Relaxed structures: I4/mmm WSi2(001) on P42/mnm MgF2(100)

4 cells of WSi2(001) on 3 of MgF2(100), with [110] along [010]; the film is strained by +1.2% and +0.2% in the plane and −0.1% along its normal. The learned potential PET-MAD placed the film on the substrate, for up to three pairs of terminations. DFT then relaxed up to 6 Å on each side of the interface, with the rest of the substrate held and the rest of the film rigid, and the same atoms of each slab alone.

The interface (48 F, 24 Mg, 24 Si and 12 W atoms), relaxed in r2SCAN+rVV10:
108
Lattice="0 4.5863 0 -9.08 0 0 0 0 43.2" pbc="T T F"
F -6.054 1.638 6.563
F -3.028 1.638 6.563
F -0.001 1.638 6.563
Mg -7.567 2.237 7.545
Mg -4.541 2.237 7.545
Mg -1.514 2.237 7.545
F -6.054 3.308 8.392
F -3.027 3.308 8.392
F 0 3.308 8.392
F -7.567 0.953 9.005
F -4.541 0.953 9.005
F -1.514 0.953 9.005
Mg -6.054 0.003 9.883
Mg -3.027 0.003 9.883
Mg -0.001 0.003 9.883
F -7.567 3.659 10.772
F -4.54 3.659 10.772
F -1.514 3.659 10.772
F -6.053 1.375 11.293
F -3.027 1.375 11.293
F 0 1.375 11.293
Mg -7.567 2.293 12.193
Mg -4.54 2.293 12.193
Mg -1.513 2.293 12.193
F -6.053 3.198 13.098
F -3.027 3.198 13.098
F 0 3.198 13.098
F -7.567 0.905 13.581
F -4.54 0.905 13.581
F -1.513 0.905 13.581
Mg -6.053 0 14.486
Mg -3.027 0 14.486
Mg 0 0 14.486
F -7.567 3.682 15.391
F -4.54 3.682 15.391
F -1.513 3.682 15.391
F -6.053 1.388 15.875
F -3.027 1.388 15.875
F 0 1.388 15.875
Mg -7.567 2.293 16.779
Mg -4.54 2.293 16.779
Mg -1.513 2.293 16.779
F -6.053 3.198 17.684
F -3.027 3.198 17.684
F 0 3.198 17.684
F -7.567 0.905 18.168
F -4.54 0.905 18.168
F -1.513 0.905 18.168
Mg -6.053 0 19.073
Mg -3.027 0 19.073
Mg 0 0 19.073
F -4.54 3.669 19.933
F -7.592 3.653 19.975
F -1.488 3.653 19.975
F 0 1.348 20.542
F -6.067 1.372 20.483
F -3.013 1.372 20.483
Mg -7.573 2.275 21.412
Mg -1.508 2.275 21.412
Mg -4.54 2.354 21.353
F -6.1 3.286 22.165
F -2.981 3.287 22.166
F 0 3.182 22.405
F -4.541 0.981 22.705
F -7.544 0.909 22.917
F -1.537 0.91 22.918
Mg -5.948 0.003 23.641
Mg -3.133 0.004 23.642
Mg -0.001 4.563 23.808
F -4.54 3.454 24.208
F -7.202 3.443 24.661
F -1.876 3.446 24.661
Si -9.076 0.942 26.229
Si -4.536 1.164 26.154
Si -6.861 3.321 26.443
Si -2.215 3.322 26.444
W -6.797 1.021 27.583
W -2.276 1.021 27.584
W -4.537 3.359 27.641
W -9.078 3.261 27.667
Si -9.077 0.971 28.843
Si -4.537 1.072 28.817
Si -6.791 3.315 28.92
Si -2.284 3.316 28.92
Si -6.807 1.019 30.183
Si -2.267 1.019 30.183
Si -9.077 3.3 30.198
Si -4.537 3.32 30.184
W -9.077 1.018 31.48
W -4.537 1.018 31.48
W -6.807 3.311 31.48
W -2.267 3.311 31.48
Si -6.806 1.017 32.763
Si -2.266 1.017 32.763
Si -9.076 3.31 32.763
Si -4.536 3.31 32.763
Si -9.073 1.016 34.063
Si -4.534 1.016 34.063
Si -6.803 3.309 34.063
Si -2.264 3.309 34.063
W -6.805 1.018 35.317
W -2.265 1.018 35.317
W -9.075 3.311 35.317
W -4.535 3.311 35.317
Si -9.072 1.017 36.575
Si -4.532 1.017 36.575
Si -6.802 3.311 36.575
Si -2.262 3.311 36.575

The strained slab of I4/mmm WSi2(001) alone (24 Si and 12 W atoms), relaxed in r2SCAN+rVV10:
36
Lattice="0 4.5863 0 -9.08 0 0 0 0 24" pbc="T T F"
Si -9.072 1.119 6.915
Si -4.532 1.119 6.915
Si -6.802 3.412 6.916
Si -2.262 3.412 6.915
W -6.802 1.119 8.143
W -2.262 1.119 8.143
W -9.072 3.413 8.143
W -4.532 3.413 8.143
Si -9.072 1.119 9.408
Si -4.532 1.12 9.408
Si -6.802 3.413 9.408
Si -2.262 3.413 9.408
Si -6.802 1.12 10.704
Si -2.262 1.12 10.704
Si -9.072 3.413 10.704
Si -4.532 3.413 10.704
W -9.072 1.12 12
W -4.532 1.12 12
W -6.802 3.413 12
W -2.262 3.413 12
Si -6.801 1.119 13.283
Si -2.261 1.119 13.283
Si -9.071 3.412 13.283
Si -4.531 3.412 13.283
Si -9.069 1.118 14.583
Si -4.529 1.118 14.583
Si -6.799 3.412 14.583
Si -2.259 3.412 14.583
W -6.8 1.12 15.837
W -2.26 1.12 15.837
W -9.07 3.414 15.837
W -4.53 3.414 15.837
Si -9.068 1.12 17.095
Si -4.527 1.12 17.095
Si -6.798 3.413 17.095
Si -2.257 3.413 17.095
